Relaxed structures from a DFT study of the aqueous cleavage of the Si-Si bond of Si(SiH3)2F-SiH3 (a cluster model of silicon) by HF2⁻; 3 further explicit waters

They can include metastable forms and fragments. Learned potentials proposed many of the starting structures.

The reactants' complex (3 F, 16 H, 3 O and 4 Si atoms, charge -1, singlet), relaxed in B3LYP-D4 in a continuum of water:
26
pbc="F F F"
F 0.118 -1.642 3.298
Si -0.058 -0.74 1.895
Si 1.158 -1.961 0.297
Si -2.377 -0.702 1.525
Si 0.879 1.348 2.422
F -0.344 0.653 -0.236
F -1.57 2.686 -0.432
O 1.052 -0.008 -3.809
O -1.361 -0.526 -2.439
O 1.849 1.499 -1.556
H 1.751 -3.169 0.936
H 2.269 -1.156 -0.271
H 0.287 -2.417 -0.817
H -2.725 -1.341 0.23
H -2.902 0.688 1.524
H -3.08 -1.451 2.605
H 1.374 1.349 3.828
H 2.031 1.657 1.537
H -0.122 2.438 2.295
H -1.064 1.833 -0.327
H 1.442 0.537 -3.09
H 0.182 -0.267 -3.432
H -1.47 -1.468 -2.238
H -1.024 -0.133 -1.6
H 1.082 1.192 -1.019
H 2.621 1.102 -1.124

The products' complex (3 F, 16 H, 3 O and 4 Si atoms, charge -1, singlet), relaxed in B3LYP-D4 in a continuum of water:
26
pbc="F F F"
F -2.136 -1.232 2.122
Si -0.627 -0.8 1.59
Si 0.744 -2.575 0.877
Si -0.301 1.51 1.264
Si 3.457 0.407 0.183
F -0.024 -0.796 3.205
F -1.341 -0.834 -0.121
O -2.049 1.804 -2.82
O -0.084 -0.202 -2.465
O -3.608 0.529 -0.814
H 1.743 -3.011 1.891
H 1.494 -2.212 -0.357
H -0.097 -3.76 0.539
H 0.465 1.777 0.016
H 0.424 2.174 2.382
H -1.619 2.194 1.117
H 3.966 1.784 0.393
H 4.594 -0.546 0.15
H 2.55 0.046 1.3
H -0.469 -0.477 -1.606
H -2.667 1.454 -2.143
H -1.296 1.175 -2.777
H 0.803 0.12 -2.241
H 2.718 0.341 -1.1
H -3.794 1.133 -0.079
H -2.844 -0.004 -0.506

An intermediate (3 F, 16 H, 3 O and 4 Si atoms, charge -1, singlet), relaxed in B3LYP-D4 in a continuum of water:
26
pbc="F F F"
F 2.503 1.946 1.744
Si 1.241 0.895 1.226
Si -0.602 2.045 2.103
Si 1.898 -1.055 2.348
Si 1.61 0.983 -1.087
F -0.312 -0.393 0.584
F -2.618 2.302 -1.908
O -0.045 -2.679 -0.741
O -1.69 -1.874 -2.766
O -2.382 0.079 -0.977
H -1.358 1.183 3.053
H -1.545 2.451 1.026
H -0.216 3.282 2.842
H 2.231 -2.139 1.384
H 3.099 -0.846 3.207
H 0.808 -1.562 3.226
H 1.914 -0.371 -1.626
H 0.41 1.488 -1.808
H 2.753 1.869 -1.455
H -2.494 1.374 -1.516
H 0.892 -2.78 -0.966
H -0.089 -1.844 -0.213
H -1.168 -1.522 -3.503
H -1.024 -2.234 -2.126
H -1.614 -0.02 -0.357
H -2.201 -0.58 -1.695

An intermediate (3 F, 16 H, 3 O and 4 Si atoms, charge -1, singlet), relaxed in B3LYP-D4 in a continuum of water:
26
pbc="F F F"
F -2.067 -1.384 2.126
Si -0.497 -0.981 1.877
Si 0.474 -2.699 0.597
Si -0.404 1.351 1.58
Si 2.965 0.219 0.083
F 0.095 -1.21 3.398
F -0.313 2.34 -2.732
O -1.501 -0.661 -0.751
O 0.631 0.209 -2.251
O -2.669 1.693 -1.471
H 1.441 -3.44 1.449
H 1.168 -2.211 -0.613
H -0.606 -3.64 0.191
H -1.785 1.889 1.72
H 0.139 1.756 0.268
H 0.433 1.931 2.663
H 4.05 -0.839 0.281
H 2.094 -0.224 1.271
H 3.679 1.351 0.821
H 0.145 1.405 -2.518
H -2.057 -1.403 -1.033
H -2.029 0.153 -0.956
H -0.084 -0.238 -1.73
H 1.423 0.273 -1.617
H -1.874 2.062 -1.915
H -2.85 2.297 -0.735
